Relaxed structures from a DFT study of interstitial Cu at the threading mixed (a+c) dislocation in GaN (P63mc)

They can include metastable forms and reference structures, such as a clean host or a free molecule. Learned potentials proposed many of the starting structures, and made any amorphous part.

The defect in the dipole's cell (CuGa336N336, charge +3), relaxed in r2SCAN:
673
Lattice="19.2073 -19.3712 2.4399 18.9034 19.3712 -3.2153 0 0 10.3674" pbc="T T T"
N 21.716 9.212 -1.762
N 16.957 11.998 -1.82
N 23.348 11.991 -1.776
N 20.183 11.979 -1.729
N 15.559 14.849 -1.726
N 18.79 14.756 -1.615
N 21.955 14.756 -1.61
Ga 28.036 7.458 -1.504
Ga 13.671 10.159 -1.539
Ga 15.297 7.287 -1.368
Ga 26.45 10.165 -1.364
N 20.668 17.535 -1.394
N 17.512 17.578 -1.378
Ga 15.347 12.941 -1.258
Ga 24.913 7.424 -1.196
Ga 16.9 10.111 -1.248
Ga 23.305 10.154 -1.166
Ga 24.946 12.914 -1.17
Ga 26.618 4.717 -1.125
Ga 18.551 7.346 -1.128
Ga 21.759 7.386 -1.077
Ga 20.124 10.125 -1.127
Ga 18.597 12.887 -1.086
Ga 21.792 12.901 -1.064
Ga 20.333 4.613 -0.912
Ga 23.505 4.651 -0.939
Ga 17.283 15.707 -0.928
Ga 20.417 15.672 -0.898
Ga 28.611 2.075 -0.773
Ga 25.443 1.93 -0.704
Ga 19.145 18.463 -0.663
Ga 35.349 0.979 -0.586
Ga 32.177 1.24 -0.583
Ga 19.135 1.826 -0.63
Ga 22.29 1.871 -0.643
Ga 30.34 -0.631 -0.519
Ga 24.175 -0.88 -0.357
Ga 27.283 -0.763 -0.395
N 32.605 4.82 -0.375
N 7.085 4.638 -0.272
Ga 12.858 0.543 -0.126
Ga 34.176 3.783 -0.093
N 10.36 4.572 -0.102
N 8.864 7.392 -0.062
Ga 9.886 0.844 0.041
Ga 3.581 0.922 0.075
Ga 6.74 0.914 0.055
N 10.529 10.21 0.098
N 12.122 7.32 0.23
Ga 16.786 -3.794 0.303
Ga 5.449 3.696 0.276
Ga 8.657 3.665 0.342
N 29.535 4.834 0.264
N 13.724 4.402 0.42
N 27.971 7.487 0.436
N 13.736 10.159 0.437
Ga 7.208 6.466 0.457
Ga 11.93 3.576 0.567
Ga 10.428 6.41 0.647
N 15.333 7.275 0.606
N 26.404 10.191 0.579
Ga 31.203 -6.32 0.71
N 12.208 -4.76 0.73
Ga 31.2 4.22 0.675
N 24.892 7.419 0.75
N 16.926 10.115 0.718
N 15.404 12.97 0.716
Ga 15.394 -6.584 0.825
N 26.594 4.694 0.817
N 18.569 7.326 0.835
N 20.122 10.131 0.829
N 23.282 10.166 0.783
N 24.901 12.95 0.778
N 10.647 -7.431 0.889
N 17.128 4.5 0.932
Ga 29.595 6.643 0.888
N 21.761 7.374 0.877
Ga 12.082 9.193 0.877
N 18.594 12.915 0.874
N 21.763 12.928 0.889
N 20.362 4.579 1.048
N 23.521 4.626 1.012
Ga 13.677 6.284 1.032
N 17.228 15.735 1.029
N 33.597 -1.556 1.088
Ga 28.014 9.288 1.066
Ga 13.753 11.985 1.116
N 20.371 15.708 1.056
N 7.556 -7.386 1.245
Ga 13.855 -4.034 1.173
Cu 30.974 -3.058 1.176
N 28.726 2.018 1.189
Ga 15.294 9.152 1.214
Ga 12.279 -6.58 1.334
N 9.235 -4.664 1.278
N 30.535 -1.16 1.341
N 16.008 1.635 1.349
N 19.166 1.78 1.328
N 22.333 1.835 1.314
N 25.503 1.894 1.255
Ga 26.499 6.54 1.319
Ga 24.881 9.25 1.35
N 19.084 18.5 1.288
N 35.38 1.063 1.375
N 32.192 1.329 1.376
Ga 28.189 3.853 1.404
Ga 16.959 6.392 1.416
Ga 18.524 9.188 1.425
Ga 16.972 11.956 1.395
Ga 10.692 -9.236 1.502
N 6.177 -4.609 1.511
Ga 33.535 -3.367 1.54
Ga 23.37 6.482 1.524
Ga 21.724 9.22 1.469
Ga 20.181 11.965 1.498
Ga 23.352 11.988 1.458
Ga 15.642 14.758 1.545
N 11.205 -1.987 1.575
N 21.068 -0.963 1.641
N 24.223 -0.916 1.597
N 27.339 -0.775 1.556
Ga 15.603 3.509 1.59
Ga 20.194 6.446 1.556
Ga 18.785 14.734 1.623
Ga 21.941 14.741 1.625
N 8.071 -1.85 1.698
N 14.755 -1.376 1.698
N 17.894 -1.056 1.71
Ga 18.811 3.651 1.744
Ga 25.128 3.746 1.681
Ga 9.166 -6.505 1.788
N 29.066 -3.425 1.793
N 4.918 -1.833 1.781
Ga 35.255 -0.794 1.826
N 12.835 0.569 1.803
Ga 21.995 3.699 1.765
N 34.131 3.856 1.842
Ga 20.644 17.515 1.838
Ga 10.835 -3.825 1.857
N 22.993 -3.708 1.908
N 26.165 -3.663 1.918
Ga 17.495 17.546 1.858
N 19.852 -3.749 1.999
Ga 32.151 -0.52 1.978
N 3.609 0.945 2.029
N 6.769 0.94 2.009
N 9.904 0.882 1.993
Ga 23.969 0.96 2.027
Ga 27.165 1.091 1.984
N 23.073 -14.729 2.134
N 24.8 -6.465 2.133
Ga 7.775 -3.708 2.148
Ga 17.67 0.831 2.097
Ga 20.803 0.912 2.065
N 19.904 -14.723 2.207
N 24.826 -11.978 2.25
N 23.262 -9.233 2.245
N 21.61 -6.491 2.165
N 16.758 -3.882 2.24
Ga 14.658 0.577 2.247
Ga 30.49 1.931 2.168
Ga 33.863 2.009 2.17
N 5.475 3.72 2.232
N 21.628 -11.985 2.27
N 20.087 -9.251 2.349
N 26.48 -9.214 2.301
N 28.044 -6.42 2.274
Ga 4.656 -3.691 2.276
Ga 25.85 -1.772 2.322
Ga 28.925 -1.604 2.309
N 8.692 3.698 2.304
N 16.784 -14.662 2.406
N 18.473 -11.972 2.435
N 18.466 -6.539 2.357
Ga 19.545 -1.883 2.422
Ga 22.696 -1.836 2.354
Ga 12.879 -1.394 2.407
Ga 9.708 -1.001 2.396
N 7.232 6.484 2.416
Ga 16.391 -2.034 2.523
Ga 3.38 -0.919 2.518
Ga 6.535 -0.928 2.469
N 11.967 3.594 2.528
N 31.047 3.808 2.495
Ga 19.624 -18.447 2.561
N 16.936 -9.253 2.613
Ga 24.609 -4.593 2.623
N 10.467 6.426 2.614
Ga 21.483 -15.682 2.742
N 31.39 -6.29 2.717
Ga 21.463 -4.628 2.664
Ga 27.827 -4.543 2.714
Ga 11.567 1.698 2.719
Ga 8.39 1.82 2.737
Ga 5.225 1.854 2.728
N 15.346 -11.922 2.752
Ga 23.22 -7.381 2.818
N 15.336 -6.559 2.764
Ga 18.377 -4.687 2.842
Ga 2.067 1.854 2.76
N 29.542 6.554 2.826
N 12.123 9.19 2.849
Ga 18.346 -15.672 2.861
Ga 20.063 -12.919 2.948
Ga 23.221 -12.912 2.856
Ga 21.69 -10.159 2.93
Ga 24.863 -10.137 2.9
Ga 20.079 -7.415 2.935
Ga 26.416 -7.35 2.863
Ga 7.102 4.613 2.95
Ga 32.693 4.688 2.895
Ga 28.079 -10.119 3.03
N 13.787 -9.235 3.01
N 13.72 -3.788 2.996
N 13.738 6.292 3.01
N 27.971 9.252 3.006
Ga 18.549 -10.164 3.114
Ga 29.679 -7.278 3.133
Ga 10.361 4.53 3.11
N 13.739 12.048 3.084
Ga 16.942 -12.883 3.186
N 12.207 -11.886 3.206
Ga 16.967 -7.44 3.226
Ga 8.847 7.37 3.154
N 15.316 9.163 3.185
N 12.214 -6.522 3.275
Ga 15.319 -4.726 3.318
N 26.451 6.486 3.263
N 24.856 9.231 3.296
Ga 10.483 10.169 3.307
Ga 15.419 -10.131 3.446
N 10.636 -9.2 3.444
N 33.328 -3.505 3.41
N 28.104 3.74 3.351
N 16.982 6.375 3.381
Ga 12.081 7.288 3.441
N 18.533 9.189 3.386
N 21.717 9.211 3.422
N 16.974 11.985 3.361
N 23.349 11.992 3.407
N 15.54 3.516 3.529
Ga 29.665 4.789 3.542
N 20.183 6.423 3.513
N 23.34 6.446 3.474
N 20.186 11.979 3.455
N 15.547 14.823 3.487
Ga 13.85 -12.761 3.601
Ga 31.81 -4.65 3.613
N 25.072 3.681 3.628
N 18.769 14.762 3.581
N 21.948 14.758 3.577
Ga 13.842 -7.444 3.667
N 9.109 -6.458 3.731
N 18.768 3.619 3.702
N 21.948 3.654 3.719
Ga 13.765 4.415 3.654
Ga 28.032 7.463 3.684
Ga 13.686 10.136 3.662
N 10.746 -3.738 3.798
N 35.17 -0.796 3.771
Ga 15.302 7.279 3.82
Ga 26.449 10.166 3.821
N 20.657 17.534 3.792
N 17.488 17.567 3.811
Ga 12.267 -10.094 3.871
N 32.129 -0.57 3.892
N 27.096 0.982 3.939
Ga 16.908 10.103 3.94
Ga 15.368 12.918 3.94
Ga 12.359 -4.732 3.974
N 17.618 0.789 4.046
N 20.75 0.86 4.018
N 23.908 0.898 3.982
N 30.321 1.369 3.99
Ga 24.912 7.424 3.989
Ga 23.305 10.155 4.018
Ga 24.945 12.915 4.014
Ga 10.71 -7.414 4.133
N 7.714 -3.656 4.094
N 33.853 2.086 4.117
Ga 17.088 4.552 4.147
Ga 26.615 4.718 4.063
Ga 18.554 7.343 4.057
Ga 21.76 7.385 4.107
Ga 20.126 10.125 4.057
Ga 18.599 12.888 4.1
Ga 21.791 12.902 4.121
N 4.603 -3.649 4.227
N 14.619 0.547 4.179
Ga 23.507 4.648 4.246
N 22.655 -1.891 4.308
N 25.826 -1.842 4.275
N 28.987 -1.763 4.25
Ga 33.546 -1.677 4.348
N 12.829 -1.328 4.342
Ga 20.336 4.611 4.273
Ga 17.219 15.696 4.269
Ga 20.4 15.671 4.289
N 19.495 -1.939 4.376
N 6.48 -0.882 4.424
N 9.657 -0.95 4.356
Ga 28.59 2.081 4.415
N 19.648 -18.414 4.517
Ga 7.579 -7.383 4.487
Ga 9.259 -4.692 4.522
N 16.387 -2.115 4.472
N 3.323 -0.878 4.47
Ga 22.297 1.866 4.54
Ga 25.452 1.916 4.483
Ga 19.123 18.456 4.521
N 21.423 -4.668 4.614
N 24.616 -4.627 4.578
Ga 35.375 0.997 4.614
Ga 15.989 1.715 4.572
Ga 19.14 1.824 4.553
N 21.498 -15.659 4.695
Ga 6.168 -4.624 4.749
N 27.918 -4.558 4.685
Ga 30.331 -0.529 4.677
Ga 32.239 1.248 4.655
N 11.507 1.785 4.678
N 2.014 1.891 4.712
N 5.182 1.891 4.682
N 8.355 1.865 4.693
N 18.346 -15.632 4.81
N 23.229 -12.894 4.809
N 23.205 -7.394 4.772
N 26.433 -7.356 4.823
N 18.3 -4.745 4.786
Ga 11.156 -2.068 4.805
Ga 24.204 -0.887 4.828
Ga 27.344 -0.808 4.807
N 32.559 4.767 4.821
N 20.051 -12.901 4.897
N 21.674 -10.155 4.88
N 24.872 -10.131 4.856
N 20.032 -7.435 4.881
Ga 8.036 -1.882 4.925
Ga 14.741 -1.281 4.937
Ga 17.881 -0.993 4.933
Ga 21.047 -0.925 4.869
N 7.085 4.636 4.911
N 28.106 -10.121 4.994
Ga 4.889 -1.853 5.012
N 16.9 -12.866 5.128
N 18.507 -10.166 5.059
N 29.727 -7.304 5.097
Ga 22.985 -3.678 5.136
Ga 26.18 -3.629 5.128
Ga 12.86 0.542 5.057
Ga 34.176 3.788 5.101
N 10.361 4.571 5.081
N 8.86 7.383 5.12
N 16.89 -7.472 5.168
Ga 19.848 -3.711 5.232
Ga 9.888 0.844 5.224
Ga 6.742 0.914 5.239
Ga 18.128 -17.483 5.284
N 15.196 -4.805 5.256
Ga 3.586 0.923 5.26
N 10.516 10.186 5.276
Ga 23.111 -14.751 5.364
Ga 19.962 -14.748 5.443
N 15.349 -10.163 5.388
Ga 21.611 -6.467 5.398
Ga 24.784 -6.441 5.361
N 31.371 -4.432 5.414
Ga 29.49 -3.593 5.365
N 12.122 7.317 5.414
N 13.752 -12.854 5.541
Ga 21.658 -11.992 5.504
Ga 24.834 -11.984 5.476
Ga 23.266 -9.222 5.475
Ga 26.462 -9.208 5.525
Ga 28.012 -6.416 5.484
Ga 16.793 -3.795 5.487
Ga 5.449 3.695 5.459
Ga 8.657 3.664 5.525
N 29.554 4.8 5.471
Ga 16.86 -14.706 5.645
Ga 20.112 -9.243 5.586
N 13.762 -7.474 5.607
Ga 18.489 -6.513 5.599
N 13.727 4.401 5.605
Ga 7.206 6.462 5.64
N 27.978 7.474 5.621
N 13.722 10.175 5.632
Ga 18.523 -11.988 5.675
N 12.202 -10.131 5.81
Ga 11.931 3.575 5.751
Ga 10.427 6.408 5.831
N 15.331 7.281 5.792
N 26.407 10.187 5.764
Ga 16.98 -9.268 5.856
N 12.21 -4.759 5.914
Ga 31.184 4.082 5.927
N 24.894 7.417 5.934
N 16.921 10.12 5.904
N 15.378 12.959 5.902
Ga 15.399 -11.971 6
Ga 15.396 -6.583 6.009
Ga 31.275 -6.367 5.963
N 26.598 4.686 6.005
N 18.568 7.328 6.019
N 20.12 10.132 6.013
N 23.282 10.166 5.967
N 24.9 12.948 5.962
N 10.647 -7.43 6.073
N 17.127 4.502 6.117
Ga 29.603 6.618 6.077
N 21.762 7.374 6.061
Ga 12.078 9.193 6.061
N 18.581 12.913 6.058
N 21.758 12.927 6.073
N 20.362 4.58 6.232
N 23.522 4.623 6.196
Ga 13.677 6.286 6.216
Ga 28.017 9.279 6.25
N 17.147 15.722 6.221
N 20.343 15.705 6.242
Ga 13.843 -9.265 6.255
N 33.526 -1.67 6.281
Ga 13.693 12.043 6.294
N 7.556 -7.384 6.429
Ga 13.857 -4.033 6.356
N 25.491 1.878 6.44
N 28.656 1.999 6.356
Ga 15.283 9.167 6.396
Ga 12.272 -11.921 6.451
Ga 12.28 -6.579 6.519
N 9.235 -4.664 6.462
N 16.007 1.637 6.533
N 19.164 1.78 6.512
N 22.328 1.834 6.497
Ga 26.5 6.534 6.503
Ga 24.881 9.248 6.533
N 19.066 18.494 6.472
Ga 33.215 -3.545 6.556
N 30.309 -0.559 6.602
N 35.369 1.03 6.569
N 32.248 1.313 6.575
Ga 28.188 3.83 6.606
Ga 16.957 6.396 6.6
Ga 18.519 9.192 6.609
Ga 16.949 11.969 6.58
Ga 23.349 11.988 6.642
Ga 10.693 -9.234 6.688
N 6.175 -4.608 6.696
N 27.341 -0.843 6.745
Ga 20.193 6.448 6.74
Ga 23.371 6.48 6.708
Ga 21.723 9.221 6.652
Ga 20.172 11.969 6.681
Ga 15.462 14.787 6.656
N 11.204 -1.987 6.759
N 21.066 -0.964 6.824
N 24.223 -0.923 6.782
Ga 15.599 3.511 6.771
Ga 18.735 14.736 6.792
Ga 21.925 14.742 6.805
N 8.069 -1.85 6.882
N 14.754 -1.377 6.882
N 17.893 -1.056 6.894
Ga 18.809 3.652 6.927
Ga 21.994 3.698 6.948
Ga 25.129 3.737 6.863
Ga 9.166 -6.505 6.972
Ga 10.835 -3.825 7.041
N 4.915 -1.833 6.966
Ga 35.19 -0.847 7.001
N 12.834 0.569 6.986
N 34.142 3.857 7.032
Ga 17.467 17.536 7.027
Ga 20.631 17.513 7.017
N 22.998 -3.711 7.089
N 26.18 -3.674 7.08
Ga 32.123 -0.605 7.107
N 18.069 -17.449 7.235
N 19.853 -3.749 7.181
N 3.607 0.943 7.214
N 6.768 0.939 7.193
N 9.904 0.882 7.177
Ga 20.799 0.911 7.248
Ga 23.958 0.953 7.21
Ga 27.14 1.043 7.16
Ga 30.355 1.443 7.23
N 23.074 -14.728 7.317
N 21.609 -6.492 7.349
N 24.8 -6.47 7.318
Ga 7.774 -3.708 7.332
N 29.437 -3.582 7.316
Ga 17.668 0.832 7.28
N 19.905 -14.72 7.391
N 24.824 -11.98 7.432
N 23.26 -9.234 7.428
N 28.037 -6.45 7.44
N 16.759 -3.883 7.424
Ga 28.994 -1.663 7.441
Ga 14.657 0.578 7.43
Ga 33.859 2.01 7.367
N 5.474 3.717 7.416
N 21.627 -11.985 7.453
N 20.085 -9.252 7.533
N 26.475 -9.22 7.484
N 18.464 -6.541 7.541
Ga 4.651 -3.691 7.462
Ga 22.692 -1.841 7.535
Ga 25.844 -1.793 7.508
N 8.692 3.697 7.488
N 16.781 -14.66 7.588
N 18.47 -11.972 7.619
Ga 19.543 -1.884 7.605
Ga 12.878 -1.393 7.59
Ga 9.707 -1.001 7.58
N 7.229 6.479 7.599
Ga 19.636 -18.443 7.748
Ga 16.391 -2.034 7.707
Ga 3.372 -0.92 7.702
Ga 6.532 -0.928 7.653
N 11.967 3.594 7.712
N 31.068 3.748 7.744
N 16.93 -9.259 7.797
Ga 21.464 -4.629 7.845
Ga 24.613 -4.596 7.795
Ga 27.805 -4.554 7.824
N 10.465 6.425 7.797
Ga 21.484 -15.681 7.926
N 15.329 -11.941 7.94
N 15.334 -6.561 7.947
N 31.322 -6.329 7.912
Ga 11.567 1.697 7.902
Ga 2.062 1.85 7.944
Ga 8.39 1.819 7.921
Ga 5.223 1.852 7.913
Ga 18.348 -15.665 8.048
Ga 23.219 -12.912 8.04
Ga 23.218 -7.382 8.002
Ga 26.413 -7.355 8.049
Ga 18.377 -4.688 8.025
N 29.544 6.548 8.011
N 12.112 9.193 8.034
Ga 20.062 -12.917 8.132
Ga 21.688 -10.159 8.114
Ga 24.86 -10.14 8.083
Ga 20.078 -7.416 8.119
Ga 7.1 4.609 8.134
Ga 32.678 4.694 8.061
Ga 28.071 -10.132 8.212
N 13.783 -9.239 8.194
N 13.72 -3.79 8.179
N 13.736 6.295 8.194
N 27.971 9.249 8.189
Ga 18.547 -10.165 8.298
Ga 29.647 -7.309 8.314
Ga 10.361 4.529 8.293
Ga 8.842 7.364 8.338
N 13.696 12.089 8.267
Ga 16.938 -12.883 8.371
N 12.2 -11.895 8.388
Ga 16.965 -7.444 8.41
N 26.451 6.485 8.446
N 15.305 9.176 8.367
N 12.214 -6.523 8.459
Ga 15.319 -4.728 8.501
Ga 31.259 -4.447 8.49
N 33.079 -3.575 8.5
N 28.103 3.729 8.545
N 24.856 9.23 8.479
Ga 10.464 10.162 8.491
Ga 15.41 -10.143 8.63
N 10.636 -9.204 8.628
N 16.978 6.38 8.565
Ga 12.079 7.291 8.623
N 18.527 9.195 8.57
N 15.538 3.518 8.711
Ga 29.685 4.758 8.689
N 20.181 6.426 8.696
N 23.339 6.448 8.657
Ga 13.826 -12.8 8.784
N 25.068 3.687 8.809
Ga 13.763 4.417 8.837
Ga 13.84 -7.448 8.851
N 9.109 -6.46 8.915
N 35.132 -0.824 8.946
N 18.765 3.621 8.885
N 21.945 3.657 8.902
N 10.745 -3.739 8.982
N 32.109 -0.607 9.035
Ga 12.265 -10.104 9.056
N 27.08 1.003 9.122
Ga 12.358 -4.733 9.158
N 17.615 0.791 9.23
N 20.744 0.863 9.201
N 23.899 0.904 9.167
N 30.283 1.273 9.177
Ga 10.709 -7.417 9.317
N 7.711 -3.657 9.278
N 33.825 2.075 9.319
Ga 17.085 4.555 9.329
N 4.593 -3.65 9.411
N 28.87 -1.714 9.375
N 14.617 0.549 9.363
N 22.632 -1.89 9.489
N 25.783 -1.843 9.467
Ga 33.497 -1.741 9.477
N 12.827 -1.328 9.525
N 9.655 -0.95 9.54
N 19.485 -1.939 9.559
N 6.476 -0.882 9.608
N 19.645 -18.42 9.702
Ga 7.578 -7.386 9.67
Ga 9.257 -4.692 9.705
N 16.382 -2.115 9.655
N 3.315 -0.88 9.654
N 21.393 -4.674 9.795
N 27.637 -4.651 9.763
N 24.533 -4.641 9.752
Ga 15.986 1.718 9.755
N 21.497 -15.663 9.879
Ga 6.163 -4.625 9.932
N 11.505 1.786 9.862
N 2.007 1.888 9.896
N 5.178 1.891 9.866
N 8.353 1.866 9.877
N 18.344 -15.642 9.996
N 23.226 -12.899 9.993
N 24.861 -10.142 10.04
N 23.188 -7.404 9.956
N 26.401 -7.383 10.012
N 18.289 -4.746 9.968
Ga 11.154 -2.069 9.989
N 20.05 -12.905 10.081
N 21.669 -10.161 10.064
N 20.025 -7.439 10.065
Ga 8.034 -1.882 10.109
Ga 14.738 -1.28 10.121
Ga 17.875 -0.991 10.116
Ga 21.034 -0.921 10.052
N 18.506 -10.167 10.242
N 28.093 -10.135 10.178
Ga 29.018 -3.498 10.24
Ga 4.884 -1.854 10.194
N 16.904 -12.866 10.312
N 29.664 -7.336 10.286
Ga 22.94 -3.678 10.32
Ga 26.056 -3.641 10.322
N 16.888 -7.471 10.351
N 15.191 -4.806 10.44
N 30.879 -4.517 10.372
Ga 19.831 -3.71 10.416
Ga 18.115 -17.5 10.466
Ga 23.109 -14.755 10.548
Ga 24.762 -6.45 10.541
Ga 19.96 -14.754 10.626
N 15.351 -10.159 10.57
Ga 21.601 -6.469 10.581
N 13.76 -12.842 10.721
Ga 21.656 -11.996 10.687
Ga 24.83 -11.991 10.66
Ga 23.26 -9.229 10.659
Ga 26.45 -9.222 10.707
Ga 27.963 -6.422 10.67
Ga 16.863 -14.706 10.831
Ga 20.11 -9.244 10.77
N 13.76 -7.475 10.791
Ga 18.485 -6.513 10.782
Ga 18.524 -11.988 10.859
N 12.202 -10.133 10.995
Ga 16.981 -9.267 11.039
Ga 15.401 -11.968 11.178
Ga 13.843 -9.267 11.437
Ga 12.273 -11.925 11.631
N 18.052 -17.459 12.418
